Relaxed crystal structures

Cu3PdO4 (Pmmm), relaxed in r2SCAN+U:
{"group": "Pmmm", "cell": {"a": 5.814, "b": 2.958, "c": 5.227}, "sites": [["Cu", "2i", 0.2431, 0, 0], ["Cu", "1g", 0, 0.5, 0.5], ["Pd", "1h", 0.5, 0.5, 0.5], ["O", "2q", 0, 0, 0.2511], ["O", "2s", 0.5, 0, 0.239]]}

CuPd2O3 (Cmme), relaxed in r2SCAN+U:
{"group": "Cmme", "cell": {"a": 6.006, "b": 10.591, "c": 9.003}, "sites": [["Cu", "4a", 0.25, 0, 0], ["Cu", "4g", 0, 0.25, 0.1625], ["Pd", "8l", 0.25, 0, 0.3291], ["Pd", "4g", 0, 0.25, 0.4977], ["Pd", "4g", 0, 0.25, 0.8401], ["O", "8m", 0, 0.1224, 0.0057], ["O", "8m", 0, 0.128, 0.3264], ["O", "8m", 0, 0.1256, 0.6704]]}

CuPdO2 (Fmmm), relaxed in r2SCAN+U:
{"group": "Fmmm", "cell": {"a": 5.943, "b": 10.545, "c": 11.889}, "sites": [["Cu", "8f", 0.25, 0.25, 0.25], ["Cu", "8i", 0, 0, 0.1248], ["Pd", "8e", 0.25, 0.25, 0], ["Pd", "8i", 0, 0, 0.3705], ["O", "16m", 0, 0.1273, 0.2449], ["O", "8h", 0, 0.12, 0], ["O", "8h", 0, 0.3758, 0]]}
